Relaxed crystal structures

ZnNi4O8 (R-3m), relaxed in r2SCAN+U:
{"group": "R-3m", "cell": {"a": 5.654, "c": 14.815}, "sites": [["Zn", "3a", 0, 0, 0], ["Ni", "3b", 0, 0, 0.5], ["Ni", "9d", 0.5, 0, 0.5], ["O", "6c", 0, 0, 0.2305], ["O", "18h", 0.1539, 0.8461, 0.099]]}

Bi2NiO6 (P-31m), relaxed in r2SCAN+U:
{"group": "P-31m", "cell": {"a": 5.435, "c": 4.417}, "sites": [["Ni", "1a", 0, 0, 0], ["Bi", "2d", "1/3", "2/3", 0.5], ["O", "6k", 0.3374, 0, 0.2484]]}
